Relaxed structures from a DFT study of these cases:
- Al on Si's site with added H near the interface of nitrided SiO2 on the polar faces of 4H-SiC
- Al on Si's site near the interface of nitrided SiO2 on the polar faces of 4H-SiC

They can include metastable forms and reference structures, such as a clean host or a free molecule. Learned potentials proposed many of the starting structures, and made any amorphous part.

A periodic cell (AlC83H3N13O62Si121, charge +1), relaxed in r2SCAN:
283
Lattice="11.0972 0 0 -0.4268 11.089 0 -0.4669 -0.38 26.8402" pbc="T T T"
C 7.985 0.708 0.553
C 2.024 2.065 0.726
C 3.284 7.294 0.703
C 0.206 7.954 0.696
C 10.128 2.946 0.807
C 6.34 6.522 0.764
N 5.003 1.385 0.934
C 1.214 5.063 0.876
N 8.373 8.792 0.898
N 5.404 9.573 0.877
N 10.542 10.977 0.91
N 7.093 3.615 0.983
N 4.192 4.29 0.985
N 9.249 5.83 1.017
N 2.447 10.257 0.953
Si 9.728 1.142 1.316
Si 5.025 7.859 1.285
Si 1.991 8.557 1.339
Si 10.045 9.295 1.304
Si 7.102 10.014 1.26
Si 1.574 0.331 1.37
Si 6.679 1.909 1.357
Si 3.755 2.595 1.37
Si 0.762 3.337 1.436
Si 8.775 4.142 1.438
Si 5.84 4.784 1.444
Si 2.943 5.521 1.435
Si 8.048 7.082 1.411
Si 4.137 10.765 1.368
Si -0.16 6.255 1.474
C 9.682 1.141 3.226
C 4.992 7.778 3.206
C 1.99 8.504 3.241
C 10.124 9.246 3.223
C 7.128 10.035 3.194
C 1.575 0.386 3.263
C 6.708 1.864 3.252
C 3.709 2.598 3.271
C 0.743 3.34 3.307
C 8.83 4.094 3.309
C 5.854 4.835 3.315
C 2.88 5.569 3.306
C -0.121 6.292 3.328
C 7.979 7.062 3.289
C 4.139 10.741 3.259
Si 6.275 0.147 3.88
Si 3.284 0.876 3.9
Si 0.298 1.611 3.897
Si 8.405 2.36 3.895
Si 5.422 3.095 3.905
Si 2.451 3.835 3.923
Si 10.545 4.567 3.931
Si 7.556 5.333 3.929
Si 4.58 6.069 3.912
Si 1.589 6.792 3.914
Si 9.69 7.543 3.911
Si 6.698 8.303 3.862
Si 3.709 9.012 3.866
Si 0.721 9.748 3.882
Si 8.836 10.495 3.852
C 6.275 0.145 5.785
C 3.287 0.88 5.8
C 0.299 1.616 5.797
C 8.408 2.36 5.794
C 5.425 3.099 5.8
C 2.443 3.84 5.814
C 10.546 4.575 5.817
C 7.557 5.328 5.817
C 4.574 6.068 5.808
C 1.585 6.795 5.809
C 9.69 7.54 5.803
C 6.695 8.288 5.774
C 3.711 9.011 5.777
C 0.727 9.749 5.787
C 8.835 10.492 5.765
Si 1.582 0.383 6.421
Si 9.686 1.124 6.403
Si 6.701 1.867 6.413
Si 3.72 2.604 6.422
Si 0.732 3.343 6.419
Si 8.834 4.087 6.417
Si 5.849 4.829 6.422
Si 2.868 5.567 6.426
Si -0.126 6.308 6.42
Si 7.978 7.056 6.416
Si 4.993 7.791 6.414
Si 2.007 8.521 6.416
Si 10.116 9.265 6.407
Si 7.127 10.005 6.401
Si 4.142 10.736 6.409
C 1.586 0.385 8.321
C 9.684 1.127 8.295
C 6.697 1.873 8.31
C 3.723 2.61 8.312
C 0.73 3.35 8.31
C 8.833 4.091 8.308
C 5.848 4.828 8.317
C 2.867 5.564 8.322
C -0.129 6.311 8.313
C 7.979 7.052 8.315
C 4.993 7.785 8.312
C 2.006 8.518 8.312
C 10.115 9.265 8.299
C 7.127 10 8.302
C 4.144 10.735 8.308
Si -0.131 -0.104 8.935
Si 7.972 0.636 8.92
Si 4.989 1.371 8.938
Si 2.019 2.117 8.935
Si 10.112 2.854 8.903
Si 7.128 3.598 8.934
Si 1.155 5.086 8.927
Si 9.262 5.817 8.932
Si 6.27 6.555 8.94
Si 3.287 7.291 8.946
Si 0.295 8.039 8.938
Si 8.412 8.779 8.935
Si 5.42 9.503 8.943
Si 4.148 4.332 8.95
Si 2.444 10.233 8.956
C 10.9 -0.112 10.81
C 7.945 0.641 10.821
C 4.981 1.371 10.846
C 2.036 2.19 10.811
C 10.116 2.855 10.802
C 7.137 3.603 10.84
C 1.15 5.109 10.84
C 9.266 5.815 10.842
C 6.274 6.552 10.843
C 0.285 8.046 10.848
C 8.408 8.774 10.838
C 2.497 10.169 10.839
C 4.164 4.34 10.866
C 3.287 7.274 10.852
C 5.427 9.488 10.851
Si 0.741 3.369 11.32
Al 1.606 0.369 11.435
Si 9.661 1.115 11.365
Si 6.683 1.88 11.441
Si 8.852 4.084 11.432
Si 7.978 7.058 11.437
Si 7.116 9.995 11.449
Si 3.713 2.617 11.456
Si 5.87 4.837 11.476
Si 2.872 5.569 11.46
Si -0.133 6.332 11.461
Si 4.987 7.762 11.485
Si 2 8.501 11.476
Si 10.107 9.291 11.46
Si 4.143 10.718 11.464
C 0.715 3.224 13.229
C 9.651 1.107 13.288
C 6.696 1.888 13.32
C 7.987 7.065 13.31
C 7.092 9.999 13.346
C 3.723 2.608 13.398
C 8.879 4.066 13.375
C 5.904 4.84 13.399
C 2.855 5.555 13.377
C -0.133 6.321 13.399
C 4.966 7.734 13.418
C 1.973 8.473 13.377
C 10.11 9.313 13.391
C 4.135 10.72 13.374
C 1.616 0.343 13.643
Si 0.285 1.492 13.576
Si 8.404 2.357 13.934
Si 2.424 3.841 13.856
Si 10.594 4.583 13.869
Si 7.633 5.356 13.944
Si 3.681 8.987 13.945
Si 6.257 0.161 13.964
Si 5.462 3.136 14.017
Si 9.651 7.609 13.966
Si 6.684 8.266 13.983
Si 8.772 10.498 13.952
Si 3.349 0.884 14.063
Si 4.574 5.989 14.057
Si 1.574 6.742 14.088
Si 0.718 9.683 14.114
C 0.843 3.747 14.849
H 6.7 8.259 15.464
O 8.449 2.176 15.566
H 0.62 2.966 15.583
O 7.941 5.456 15.553
O 3.486 8.931 15.569
O 8.569 10.729 15.582
N 6.328 0.422 15.705
O 3.672 0.995 15.676
O 4.532 5.67 15.689
N 9.5 7.771 15.679
N 5.416 3.118 15.771
N 1.635 6.766 15.863
N 0.742 9.383 15.851
Si 7.95 0.747 16.214
Si 5.1 1.482 16.331
Si 2.145 8.404 16.32
Si 8.982 6.319 16.452
O 10.355 5.422 16.678
Si -0.623 8.755 16.73
Si 5.017 4.508 16.751
Si 0.611 6.226 17.19
O 6.119 5.201 17.718
O 0.017 7.646 17.736
O 7.945 0.874 17.787
O 3.915 3.927 17.829
O 8.233 6.771 17.774
O 2.606 8.357 17.841
O 9.765 9.678 17.847
O 4.956 1.54 17.942
Si 6.876 6.365 18.549
O 1.153 5.627 18.614
O 5.964 7.695 18.694
O 0.281 0.646 18.828
Si 4.005 2.593 18.773
O 2.532 1.961 18.941
Si 10.014 10.467 19.239
Si 7.626 0.39 19.296
O 2.064 10.394 19.331
O 6.025 10.354 19.322
Si 2.472 8.831 19.371
Si 1.731 0.721 19.56
O 9.003 -0.251 19.802
Si 5.54 8.851 19.755
O 7.431 5.815 19.951
Si 0.68 6.355 20.041
O 3.95 8.78 20.008
O 7.414 1.742 20.145
O 10.139 6.208 20.118
O 1.431 7.816 20.097
O 4.611 2.828 20.237
O -0.369 9.805 20.57
Si 8.803 5.521 20.769
O 8.923 3.894 20.872
O 6.241 8.46 21.146
O 1.447 0.847 21.161
Si 7.914 2.715 21.357
O 1.189 5.637 21.403
Si 5.12 2.626 21.76
Si 0.219 10.675 21.838
O 6.542 3.393 21.91
O 5.431 1.08 22.157
O 8.573 6.144 22.23
O 7.602 10.432 22.17
O 8.645 1.843 22.511
Si 6.611 9.213 22.514
O 10.532 0.067 22.767
O 3.978 3.127 22.767
O 1.264 9.905 22.808
Si 8.976 0.336 23.012
Si 1.291 5.78 23.01
O 5.307 9.813 23.248
O 2.347 6.922 23.448
Si 5.277 0.241 23.537
Si 7.727 6.614 23.505
O 7.336 8.167 23.463
O 1.826 4.374 23.57
O 6.395 5.708 23.673
O -0.102 6.134 23.738
O 3.717 0.228 23.876
Si 3.182 3.666 24.057
Si 2.036 10.359 24.169
O 8.631 0.017 24.579
O 4.588 7.321 24.704
O 6.143 0.869 24.777
O 4.199 4.683 24.796
Si 5.296 5.865 24.838
O 8.633 6.537 24.821
Si 2.99 7.524 24.796
O 2.571 9.059 24.941
O 1.503 0.133 25.133
O 2.65 2.534 25.084
Si 10.125 6.056 25.102
O -0.056 2.161 25.216
O 8.268 2.373 25.356
Si 7.602 0.87 25.516
O 9.983 4.474 25.47
Si 1.421 1.655 25.689
Si 9.733 2.916 25.827
O 2.523 6.703 26.127
O -0.289 7.151 26.127
O 6.134 5.868 26.216
H 0.791 4.688 26.625

A periodic cell (AlC83H3N13O62Si121, charge +1), relaxed in r2SCAN:
283
Lattice="11.0972 0 0 -0.4268 11.089 0 -0.4669 -0.38 26.8402" pbc="T T T"
C 7.985 0.703 0.54
C 2.024 2.06 0.712
C 6.34 6.516 0.75
C 3.284 7.288 0.687
C 0.208 7.949 0.68
C 10.128 2.941 0.792
N 5.004 1.378 0.921
C 1.215 5.058 0.86
N 8.374 8.787 0.885
N 5.405 9.568 0.864
N 2.449 10.251 0.941
N 10.542 10.972 0.895
N 7.093 3.609 0.969
N 4.192 4.285 0.971
N 9.248 5.825 1.006
Si 7.103 10.01 1.243
Si 9.727 1.137 1.298
Si 6.681 1.902 1.341
Si 5.026 7.855 1.27
Si 1.993 8.554 1.325
Si 10.046 9.291 1.286
Si 1.575 0.326 1.351
Si 3.755 2.588 1.352
Si 0.762 3.332 1.417
Si 8.776 4.135 1.421
Si 5.841 4.777 1.427
Si 2.943 5.515 1.418
Si 8.048 7.078 1.396
Si 4.138 10.76 1.352
Si -0.159 6.249 1.457
C 1.577 0.378 3.245
C 9.683 1.134 3.208
C 6.709 1.857 3.237
C 4.992 7.773 3.193
C 1.992 8.497 3.226
C 10.125 9.239 3.206
C 7.128 10.029 3.18
C 4.141 10.734 3.246
C 3.712 2.592 3.255
C 0.745 3.334 3.288
C 8.83 4.088 3.293
C 5.855 4.829 3.298
C 2.881 5.564 3.29
C -0.12 6.288 3.312
C 7.978 7.058 3.276
Si 8.835 10.488 3.837
Si 6.276 0.142 3.869
Si 3.285 0.871 3.884
Si 0.298 1.605 3.876
Si 8.405 2.354 3.88
Si 5.426 3.091 3.889
Si 2.453 3.83 3.904
Si 10.545 4.562 3.912
Si 7.556 5.329 3.913
Si 4.582 6.064 3.898
Si 1.589 6.787 3.9
Si 9.689 7.539 3.897
Si 6.698 8.299 3.852
Si 3.709 9.008 3.856
Si 0.72 9.741 3.866
C 8.836 10.479 5.748
C 6.277 0.138 5.775
C 3.29 0.873 5.783
C 0.3 1.607 5.772
C 8.412 2.351 5.777
C 5.435 3.094 5.781
C 2.449 3.834 5.791
C 10.548 4.569 5.795
C 7.558 5.324 5.798
C 4.581 6.063 5.79
C 1.587 6.789 5.794
C 9.688 7.535 5.787
C 6.694 8.282 5.767
C 3.711 9.004 5.769
C 0.727 9.736 5.769
Si 1.582 0.37 6.399
Si 9.691 1.108 6.385
Si 6.709 1.858 6.408
Si 3.732 2.6 6.401
Si 0.737 3.334 6.398
Si 8.835 4.082 6.4
Si 5.854 4.823 6.414
Si 2.878 5.561 6.41
Si -0.126 6.301 6.404
Si 7.98 7.048 6.411
Si 4.995 7.783 6.412
Si 2.008 8.511 6.414
Si 10.117 9.254 6.403
Si 7.13 9.997 6.399
Si 4.143 10.729 6.404
C 1.582 0.369 8.285
C 9.685 1.108 8.264
C 6.705 1.866 8.303
C 3.74 2.609 8.277
C 0.732 3.343 8.278
C 8.827 4.091 8.277
C 5.849 4.825 8.307
C 2.877 5.563 8.294
C -0.136 6.309 8.286
C 7.979 7.046 8.308
C 4.99 7.78 8.31
C 2.002 8.51 8.312
C 10.115 9.257 8.295
C 7.127 9.997 8.299
C 4.142 10.731 8.302
Si -0.126 -0.115 8.946
Si 7.988 0.628 8.937
Si 4.999 1.366 8.94
Si 2.047 2.091 8.895
Si 10.098 2.834 8.867
Si 7.134 3.593 8.938
Si 1.166 5.094 8.895
Si 9.268 5.804 8.935
Si 6.274 6.547 8.947
Si 8.413 8.768 8.943
Si 4.151 4.327 8.952
Si 3.289 7.279 8.96
Si 0.292 8.021 8.953
Si 5.422 9.495 8.951
Si 2.441 10.226 8.966
C 2.07 2.145 10.721
C 10.082 2.842 10.717
C -0.187 -0.118 10.811
C 7.972 0.644 10.834
C 4.986 1.375 10.836
C 7.135 3.606 10.833
C 1.155 5.122 10.758
C 9.265 5.807 10.837
C 6.27 6.553 10.843
C 8.4 8.772 10.838
C 2.476 10.178 10.838
C 4.157 4.345 10.861
C 3.277 7.268 10.867
C 0.271 8.023 10.86
C 5.418 9.489 10.852
Si 0.728 3.345 11.164
Si 9.702 1.15 11.448
Si 6.686 1.89 11.459
Si 3.685 2.623 11.48
Si 8.86 4.073 11.452
Si 5.86 4.837 11.495
Si 2.833 5.546 11.508
Si -0.134 6.291 11.506
Si 7.978 7.055 11.454
Si 4.975 7.763 11.512
Si 1.971 8.511 11.507
Si 10.099 9.3 11.49
Si 7.115 10.012 11.473
Si 4.124 10.739 11.487
Al 1.567 0.422 11.571
C 0.734 3.32 12.89
C 9.724 1.176 13.344
C 6.681 1.892 13.323
C 7.994 7.063 13.315
C 3.684 2.617 13.392
C 8.901 4.054 13.366
C 5.903 4.839 13.403
C 2.821 5.509 13.438
C 4.964 7.731 13.427
C 1.959 8.493 13.39
C 10.112 9.318 13.402
C 7.108 10.016 13.356
C 4.13 10.722 13.378
C -0.132 6.257 13.451
C 1.583 0.423 13.642
Si 8.405 2.366 13.945
Si 2.203 3.746 13.917
Si -0.376 4.39 13.923
Si 7.659 5.337 13.944
Si 6.251 0.17 13.974
Si 0.359 1.842 13.95
Si 5.417 3.138 14.015
Si 9.671 7.593 13.982
Si 6.694 8.271 13.992
Si 3.673 8.992 13.955
Si 8.805 10.561 13.965
Si 3.316 0.896 14.072
Si 4.547 5.972 14.075
Si 1.559 6.74 14.108
Si 0.712 9.762 14.13
C 0.719 3.332 15.219
H 6.704 8.265 15.472
O 8.4 2.199 15.581
O 7.946 5.453 15.555
O 3.479 8.938 15.575
O 8.567 10.746 15.598
N 6.319 0.421 15.712
O 3.67 0.99 15.682
O 4.548 5.688 15.709
N 9.498 7.774 15.69
N 5.396 3.121 15.77
N 1.63 6.783 15.881
N 0.732 9.404 15.863
Si 7.94 0.762 16.22
Si 5.089 1.485 16.332
H 0.703 3.32 16.307
Si 2.133 8.422 16.33
Si 8.983 6.317 16.455
O 10.352 5.437 16.71
Si -0.629 8.764 16.738
Si 5.013 4.508 16.756
Si 0.608 6.241 17.202
O 6.122 5.186 17.731
O 7.932 0.878 17.796
O 3.91 3.936 17.838
O 8.224 6.774 17.773
O 0.022 7.665 17.752
O 2.606 8.384 17.849
O 4.95 1.546 17.946
O 9.744 9.679 17.855
Si 6.874 6.359 18.549
O 1.161 5.639 18.622
O 5.957 7.687 18.7
O 0.287 0.642 18.828
Si 4.003 2.601 18.774
O 2.53 1.973 18.962
Si 10.01 10.471 19.237
Si 7.624 0.395 19.302
O 6.032 10.349 19.338
Si 2.475 8.841 19.382
O 2.074 10.406 19.364
Si 1.73 0.729 19.569
O 9.008 -0.227 19.816
Si 5.541 8.845 19.758
O 7.433 5.817 19.955
Si 0.685 6.365 20.04
O 3.953 8.78 20.02
O 10.144 6.215 20.126
O 1.437 7.823 20.112
O 7.405 1.745 20.156
O 4.618 2.839 20.237
O -0.375 9.802 20.569
Si 8.806 5.526 20.767
O 8.925 3.899 20.882
O 1.429 0.854 21.17
O 6.243 8.448 21.152
Si 7.917 2.717 21.36
O 1.196 5.633 21.398
Si 5.125 2.628 21.755
Si 0.214 10.67 21.833
O 6.547 3.39 21.927
O 5.426 1.079 22.152
O 8.577 6.154 22.229
O 7.591 10.434 22.17
O 8.654 1.843 22.512
Si 6.606 9.21 22.513
O 10.531 0.049 22.775
O 3.981 3.127 22.766
O 1.263 9.899 22.801
Si 8.976 0.332 23.005
Si 1.296 5.779 23
O 5.301 9.81 23.247
O 2.353 6.919 23.44
Si 5.273 0.24 23.528
Si 7.727 6.621 23.498
O 7.334 8.174 23.472
O 1.826 4.375 23.574
O 6.394 5.714 23.664
O -0.097 6.136 23.73
O 3.714 0.227 23.877
Si 3.184 3.666 24.05
Si 2.034 10.355 24.158
O 8.632 0.016 24.575
O 4.589 7.322 24.712
O 6.138 0.868 24.771
O 4.199 4.684 24.795
Si 5.297 5.864 24.828
O 8.632 6.536 24.818
Si 2.99 7.525 24.786
O 2.568 9.057 24.938
O 1.501 0.128 25.128
O 2.652 2.533 25.08
Si 10.125 6.054 25.086
O -0.055 2.16 25.203
O 8.263 2.374 25.348
Si 7.599 0.869 25.501
O 9.984 4.472 25.46
Si 1.421 1.651 25.672
Si 9.732 2.914 25.809
O 2.518 6.699 26.117
O -0.286 7.147 26.115
O 6.139 5.862 26.206
H 0.792 4.684 26.61

A periodic cell (AlC83H3N13O62Si121, net moment 1 μB), relaxed in r2SCAN:
283
Lattice="11.0972 0 0 -0.4268 11.089 0 -0.4669 -0.38 26.8402" pbc="T T T"
C 7.986 0.702 0.541
C 2.026 2.059 0.713
C 3.286 7.289 0.692
C 0.209 7.949 0.684
C 10.129 2.94 0.794
C 6.341 6.516 0.753
N 5.005 1.378 0.92
C 1.216 5.058 0.86
N 8.375 8.787 0.884
N 5.406 9.567 0.864
N 2.45 10.25 0.939
N 10.544 10.971 0.895
N 7.094 3.609 0.968
N 4.193 4.285 0.97
N 9.25 5.825 1.003
Si 9.729 1.136 1.305
Si 6.681 1.903 1.347
Si 5.028 7.854 1.278
Si 1.994 8.552 1.33
Si 10.046 9.289 1.293
Si 7.104 10.008 1.251
Si 1.577 0.325 1.358
Si 3.758 2.589 1.359
Si 0.764 3.332 1.422
Si 8.777 4.136 1.427
Si 5.842 4.778 1.432
Si 2.945 5.515 1.423
Si 8.049 7.077 1.401
Si 4.139 10.758 1.358
Si -0.158 6.25 1.462
C 1.578 0.378 3.247
C 9.684 1.134 3.21
C 6.71 1.857 3.238
C 4.994 7.773 3.196
C 1.993 8.498 3.227
C 10.126 9.239 3.207
C 7.129 10.029 3.182
C 4.142 10.734 3.246
C 3.713 2.591 3.256
C 0.746 3.334 3.289
C 8.831 4.089 3.294
C 5.856 4.829 3.298
C 2.883 5.564 3.291
C -0.119 6.288 3.313
C 7.98 7.058 3.276
Si 8.837 10.487 3.842
Si 6.277 0.141 3.874
Si 3.287 0.87 3.889
Si 0.3 1.604 3.882
Si 8.407 2.354 3.884
Si 5.428 3.09 3.894
Si 2.454 3.829 3.909
Si 10.547 4.562 3.917
Si 7.557 5.329 3.918
Si 4.583 6.063 3.902
Si 1.591 6.786 3.904
Si 9.69 7.538 3.901
Si 6.699 8.298 3.857
Si 3.711 9.007 3.861
Si 0.722 9.74 3.871
C 8.836 10.48 5.749
C 6.278 0.138 5.776
C 3.291 0.873 5.783
C 0.301 1.607 5.774
C 8.412 2.352 5.778
C 5.435 3.094 5.782
C 2.449 3.834 5.792
C 10.548 4.57 5.796
C 7.558 5.325 5.799
C 4.581 6.064 5.791
C 1.588 6.789 5.794
C 9.689 7.536 5.787
C 6.695 8.283 5.767
C 3.712 9.004 5.769
C 0.727 9.737 5.77
Si 1.582 0.371 6.402
Si 9.69 1.11 6.388
Si 6.708 1.86 6.411
Si 3.731 2.601 6.404
Si 0.736 3.335 6.402
Si 8.834 4.084 6.403
Si 5.853 4.824 6.417
Si 2.876 5.562 6.413
Si -0.127 6.303 6.407
Si 7.98 7.05 6.414
Si 4.995 7.785 6.415
Si 2.007 8.512 6.417
Si 10.118 9.256 6.406
Si 7.13 9.999 6.402
Si 4.143 10.73 6.407
C 1.584 0.368 8.285
C 9.687 1.108 8.264
C 6.707 1.865 8.303
C 3.741 2.607 8.277
C 0.734 3.342 8.278
C 8.828 4.09 8.277
C 5.85 4.824 8.307
C 2.878 5.562 8.294
C -0.134 6.309 8.286
C 7.981 7.045 8.308
C 4.992 7.78 8.309
C 2.004 8.509 8.312
C 10.117 9.257 8.295
C 7.128 9.996 8.299
C 4.144 10.73 8.302
Si -0.125 -0.112 8.945
Si 7.988 0.63 8.935
Si 4.998 1.367 8.939
Si 2.044 2.092 8.893
Si 10.098 2.836 8.867
Si 7.133 3.594 8.936
Si 1.164 5.094 8.894
Si 9.268 5.805 8.933
Si 6.274 6.548 8.945
Si 8.414 8.77 8.942
Si 5.422 9.497 8.949
Si 4.149 4.326 8.95
Si 3.288 7.279 8.958
Si 0.292 8.023 8.95
Si 2.439 10.228 8.964
C 2.07 2.146 10.719
C 10.085 2.84 10.716
C -0.186 -0.118 10.81
C 7.974 0.643 10.833
C 4.987 1.373 10.836
C 7.137 3.603 10.832
C 1.157 5.12 10.757
C 9.267 5.805 10.836
C 6.273 6.55 10.841
C 8.404 8.77 10.837
C 2.479 10.176 10.838
C 4.158 4.341 10.86
C 3.28 7.265 10.866
C 0.274 8.023 10.859
C 5.422 9.488 10.851
Si 0.735 3.341 11.16
Si 9.705 1.145 11.44
Si 8.865 4.069 11.445
Si 7.983 7.052 11.447
Si 6.689 1.884 11.452
Si 3.689 2.616 11.472
Si 5.863 4.833 11.487
Si 2.839 5.543 11.5
Si -0.129 6.289 11.497
Si 4.98 7.759 11.503
Si 1.978 8.507 11.499
Si 10.105 9.296 11.482
Si 7.12 10.008 11.466
Si 4.129 10.733 11.478
Al 1.573 0.418 11.559
C 0.734 3.321 12.887
C 9.725 1.175 13.341
C 6.682 1.89 13.32
C 7.996 7.061 13.312
C 3.684 2.615 13.39
C 8.901 4.055 13.363
C 5.903 4.837 13.4
C 2.823 5.508 13.435
C -0.131 6.257 13.448
C 4.966 7.729 13.424
C 1.962 8.493 13.388
C 10.114 9.316 13.4
C 7.111 10.015 13.352
C 4.132 10.72 13.374
C 1.584 0.423 13.641
Si 0.363 1.839 13.941
Si 8.408 2.363 13.935
Si 2.207 3.743 13.908
Si -0.374 4.388 13.912
Si 7.66 5.334 13.936
Si 3.677 8.99 13.946
Si 6.254 0.166 13.963
Si 5.419 3.134 14.003
Si 9.675 7.59 13.971
Si 6.697 8.27 13.983
Si 8.809 10.559 13.956
Si 3.319 0.893 14.062
Si 4.549 5.969 14.064
Si 1.562 6.738 14.095
Si 0.716 9.762 14.118
C 0.722 3.332 15.213
H 6.708 8.263 15.464
O 8.401 2.198 15.576
O 7.945 5.451 15.552
O 3.483 8.935 15.572
O 8.57 10.742 15.595
N 6.321 0.417 15.707
O 3.671 0.986 15.678
O 4.551 5.687 15.706
N 9.503 7.77 15.686
N 5.397 3.117 15.765
N 1.63 6.781 15.877
N 0.734 9.404 15.86
Si 7.943 0.759 16.207
Si 5.091 1.48 16.32
H 0.706 3.32 16.302
Si 2.134 8.421 16.317
Si 8.984 6.315 16.445
Si 5.015 4.504 16.743
O 10.351 5.434 16.717
Si -0.624 8.76 16.728
Si 0.609 6.241 17.193
O 6.121 5.178 17.729
O 7.937 0.873 17.787
O 3.914 3.934 17.836
O 8.226 6.77 17.769
O 0.023 7.664 17.752
O 2.605 8.387 17.841
O 4.952 1.54 17.939
O 9.748 9.674 17.852
Si 6.876 6.353 18.538
O 1.162 5.64 18.619
O 5.96 7.682 18.698
O 0.289 0.641 18.826
Si 4.008 2.597 18.764
O 2.533 1.973 18.962
Si 10.012 10.468 19.23
Si 7.629 0.392 19.29
O 6.037 10.344 19.335
Si 2.476 8.84 19.372
O 2.077 10.406 19.369
Si 1.733 0.729 19.565
O 9.012 -0.228 19.812
Si 5.543 8.841 19.752
O 7.433 5.813 19.949
Si 0.685 6.367 20.032
O 3.954 8.778 20.013
O 7.407 1.741 20.148
O 10.143 6.214 20.125
O 1.439 7.825 20.109
O 4.62 2.83 20.232
O -0.374 9.802 20.567
Si 8.805 5.523 20.76
O 8.927 3.895 20.875
O 6.239 8.445 21.149
O 1.428 0.856 21.167
Si 7.918 2.712 21.352
O 1.192 5.637 21.395
Si 5.127 2.622 21.749
Si 0.214 10.67 21.829
O 6.549 3.386 21.92
O 5.433 1.075 22.15
O 8.575 6.144 22.225
O 7.597 10.426 22.167
O 8.654 1.837 22.505
Si 6.607 9.206 22.51
O 10.531 0.047 22.773
O 3.984 3.121 22.762
O 1.265 9.901 22.797
Si 8.975 0.328 23.004
Si 1.293 5.778 22.997
O 5.305 9.809 23.247
O 2.347 6.92 23.44
Si 5.278 0.238 23.529
Si 7.728 6.612 23.497
O 7.334 8.166 23.466
O 1.829 4.373 23.56
O 6.395 5.706 23.663
O -0.1 6.129 23.729
O 3.718 0.227 23.87
Si 3.184 3.662 24.046
Si 2.036 10.357 24.156
O 8.628 0.011 24.573
O 4.589 7.319 24.693
O 6.141 0.867 24.77
O 4.199 4.682 24.787
Si 5.296 5.863 24.828
O 8.633 6.531 24.814
Si 2.991 7.523 24.786
O 2.573 9.058 24.93
O 1.504 0.129 25.123
O 2.65 2.531 25.073
Si 10.126 6.05 25.091
O -0.054 2.157 25.203
O 8.268 2.369 25.345
Si 7.601 0.865 25.508
O 9.984 4.467 25.457
Si 1.422 1.65 25.678
Si 9.734 2.91 25.815
O 2.525 6.701 26.116
O -0.287 7.145 26.114
O 6.134 5.866 26.204
H 0.794 4.684 26.61
